Relaxed point defects in V5Ga2C3 (R-3m)

Each is one defect in a periodic cell, named by the atoms that it adds and removes. Nearby atoms may have rearranged, and its site needn't be the most stable one. Unless it was free, the lattice is the bulk crystal's, which may come from another functional.

B in place of one C atom (BC26Ga18V45), relaxed in PBEsol:
90
Lattice="-2.8989 3.3473 15.1255 -7.2471 -4.1841 15.1255 -1.4494 -0.8368 30.2509" pbc="T T T"
V -2.898 -1.673 6.471
V -1.45 0.835 6.471
C -1.45 -0.837 7.565
Ga -2.899 -1.674 10.746
Ga -1.448 0.836 10.747
V -4.348 -2.51 12.845
V -2.9 -0.002 12.841
C -5.798 -3.347 13.902
C -4.348 -0.837 13.902
C -1.451 -0.838 13.904
C -2.9 1.674 13.897
V -7.246 -4.183 15.124
V -2.898 -1.673 15.123
V -4.348 0.836 15.124
V -1.47 0.849 15.109
C -4.348 -2.51 16.345
C -2.901 0 16.345
V -5.795 -3.346 17.406
V -1.488 -0.859 17.43
V -4.349 -0.84 17.406
V -2.899 1.673 17.403
Ga -7.246 -4.183 19.503
Ga -5.789 -1.679 19.512
Ga -2.908 -1.679 19.512
Ga -4.349 0.835 19.504
V -5.798 -3.348 21.599
V -7.247 -0.837 21.592
V -4.349 -0.836 21.599
V -1.45 -0.837 21.592
V -2.9 1.674 21.596
C -7.248 -2.51 22.689
C -4.348 -2.511 22.691
C -5.798 0 22.689
C -2.898 0 22.689
V -7.247 -4.184 23.783
V -5.799 -1.673 23.783
V -2.898 -1.673 23.783
V -4.348 0.837 23.783
Ga -5.799 -3.348 25.873
Ga -7.248 -0.836 25.872
Ga -4.348 -0.837 25.871
Ga -1.449 -0.837 25.871
Ga -2.898 1.675 25.873
V -7.247 -4.184 27.976
V -8.695 -1.671 27.967
V -5.798 -1.671 27.967
V -2.898 -1.673 27.967
V -4.35 0.837 27.967
C -7.247 -2.509 29.029
C -4.347 -2.51 29.023
C -5.798 0 29.027
C -2.899 -0.001 29.023
V -5.776 -3.335 30.235
V -7.247 -0.837 30.249
V -4.349 -0.836 30.25
V -2.899 1.65 30.235
B -7.247 -4.184 31.483
C -8.697 -1.671 31.471
C -5.797 -1.671 31.471
C -2.899 -1.674 31.471
C -4.349 0.835 31.471
V -4.349 -2.511 32.529
V -5.801 0.002 32.532
V -2.899 0 32.529
V -7.248 -2.466 32.555
Ga -8.697 -3.347 34.63
Ga -5.797 -3.347 34.63
Ga -7.247 -0.827 34.637
Ga -4.35 -0.836 34.629
V -7.247 -2.51 36.718
V -5.797 0 36.724
C -7.247 -4.184 37.811
C -8.696 -1.674 37.814
C -5.798 -1.674 37.815
C -4.348 0.837 37.815
V -8.696 -3.348 38.907
V -5.799 -3.348 38.907
V -7.247 -0.838 38.909
V -4.348 -0.837 38.909
Ga -7.247 -2.511 40.997
Ga -5.798 0 40.997
V -8.694 -3.347 43.092
V -7.245 -0.838 43.092
C -8.695 -1.675 44.155
V -7.248 -2.51 45.374
C -8.695 -3.349 46.596
C -7.245 -0.837 46.596
V -8.659 -1.696 47.68
Ga -10.146 -2.511 49.755
V -10.146 -2.509 54.032
